Relaxed structures: CdIn2SnAs4

In CdIn2SnAs4, a fraction x of the In atoms was replaced by Ga. Every composition used one cell of 8 atoms with 2 of these sites, and the atoms and the lattice relaxed.

CdIn2SnAs4 (I-42m), relaxed in vdW-DF3-opt2 (Quantum ESPRESSO):
{"group": "I-42m", "cell": {"a": 6.127, "c": 12.136}, "sites": [["As", "8i", 0.2489, 0.2489, 0.6242], ["Cd", "2a", 0, 0, 0], ["In", "4d", 0, 0.5, 0.25], ["Sn", "2b", 0, 0, 0.5]]}

CdIn2SnAs4 (I-42m), relaxed in LDA (GPAW):
{"group": "I-42m", "cell": {"a": 6.025, "c": 11.958}, "sites": [["As", "8i", 0.2498, 0.2498, 0.1242], ["Cd", "2a", 0, 0, 0], ["In", "4d", 0, 0.5, 0.25], ["Sn", "2b", 0, 0, 0.5]]}

CdIn2SnAs4 (I-42m), relaxed in HISS (our DFT code):
{"group": "I-42m", "cell": {"a": 6.085, "c": 12.038}, "sites": [["As", "8i", 0.2467, 0.2467, 0.6245], ["Cd", "2a", 0, 0, 0], ["In", "4d", 0, 0.5, 0.25], ["Sn", "2b", 0, 0, 0.5]]}

CdIn2SnAs4 (I-42m), relaxed in rev-vdW-DF2 (CP2K):
{"group": "I-42m", "cell": {"a": 6.211, "c": 12.314}, "sites": [["As", "8i", 0.2493, 0.2493, 0.6244], ["Cd", "2a", 0, 0, 0], ["In", "4d", 0, 0.5, 0.25], ["Sn", "2b", 0, 0, 0.5]]}

CdInGaSnAs4 (I-4), relaxed in PBEsol (our DFT code):
{"group": "I-4", "cell": {"a": 5.986, "c": 11.867}, "sites": [["As", "8g", 0.2371, 0.7374, 0.8707], ["Cd", "2a", 0, 0, 0], ["Ga", "2d", 0, 0.5, 0.75], ["In", "2c", 0, 0.5, 0.25], ["Sn", "2b", 0, 0, 0.5]]}

CdInGaSnAs4 (I-4), relaxed in vdW-DF3-opt2 (Quantum ESPRESSO):
{"group": "I-4", "cell": {"a": 6.015, "c": 11.92}, "sites": [["As", "8g", 0.2369, 0.2624, 0.6293], ["Cd", "2a", 0, 0, 0], ["Ga", "2d", 0, 0.5, 0.75], ["In", "2c", 0, 0.5, 0.25], ["Sn", "2b", 0, 0, 0.5]]}

CdInGaSnAs4 (I-4), relaxed in LDA (GPAW):
{"group": "I-4", "cell": {"a": 5.925, "c": 11.763}, "sites": [["As", "8g", 0.2376, 0.7392, 0.8711], ["Cd", "2a", 0, 0, 0], ["Ga", "2d", 0, 0.5, 0.75], ["In", "2c", 0, 0.5, 0.25], ["Sn", "2b", 0, 0, 0.5]]}

CdInGaSnAs4 (I-4), relaxed in HSE06 (our DFT code):
{"group": "I-4", "cell": {"a": 6.016, "c": 11.907}, "sites": [["As", "8g", 0.2357, 0.2603, 0.6294], ["Cd", "2a", 0, 0, 0], ["Ga", "2d", 0, 0.5, 0.75], ["In", "2c", 0, 0.5, 0.25], ["Sn", "2b", 0, 0, 0.5]]}

CdInGaSnAs4 (I-4), relaxed in HISS (our DFT code):
{"group": "I-4", "cell": {"a": 5.973, "c": 11.825}, "sites": [["As", "8g", 0.2351, 0.2599, 0.6295], ["Cd", "2a", 0, 0, 0], ["Ga", "2d", 0, 0.5, 0.75], ["In", "2c", 0, 0.5, 0.25], ["Sn", "2b", 0, 0, 0.5]]}

CdInGaSnAs4 (I-4), relaxed in rev-vdW-DF2 (CP2K):
{"group": "I-4", "cell": {"a": 6.098, "c": 12.093}, "sites": [["As", "8g", 0.2372, 0.7375, 0.8705], ["Cd", "2a", 0, 0, 0], ["Ga", "2d", 0, 0.5, 0.75], ["In", "2c", 0, 0.5, 0.25], ["Sn", "2b", 0, 0, 0.5]]}

CdGa2SnAs4 (I-42m), relaxed in vdW-DF3-opt2 (Quantum ESPRESSO):
{"group": "I-42m", "cell": {"a": 5.886, "c": 11.804}, "sites": [["As", "8i", 0.2494, 0.2494, 0.1342], ["Cd", "2a", 0, 0, 0], ["Ga", "4d", 0, 0.5, 0.25], ["Sn", "2b", 0, 0, 0.5]]}

CdGa2SnAs4 (I-42m), relaxed in HISS (our DFT code):
{"group": "I-42m", "cell": {"a": 5.848, "c": 11.702}, "sites": [["As", "8i", 0.2484, 0.2484, 0.6342], ["Cd", "2a", 0, 0, 0], ["Ga", "4d", 0, 0.5, 0.25], ["Sn", "2b", 0, 0, 0.5]]}

CdGa2SnAs4 (I-42m), relaxed in rev-vdW-DF2 (CP2K):
{"group": "I-42m", "cell": {"a": 5.967, "c": 11.976}, "sites": [["As", "8i", 0.249, 0.249, 0.1343], ["Cd", "2a", 0, 0, 0], ["Ga", "4d", 0, 0.5, 0.25], ["Sn", "2b", 0, 0, 0.5]]}
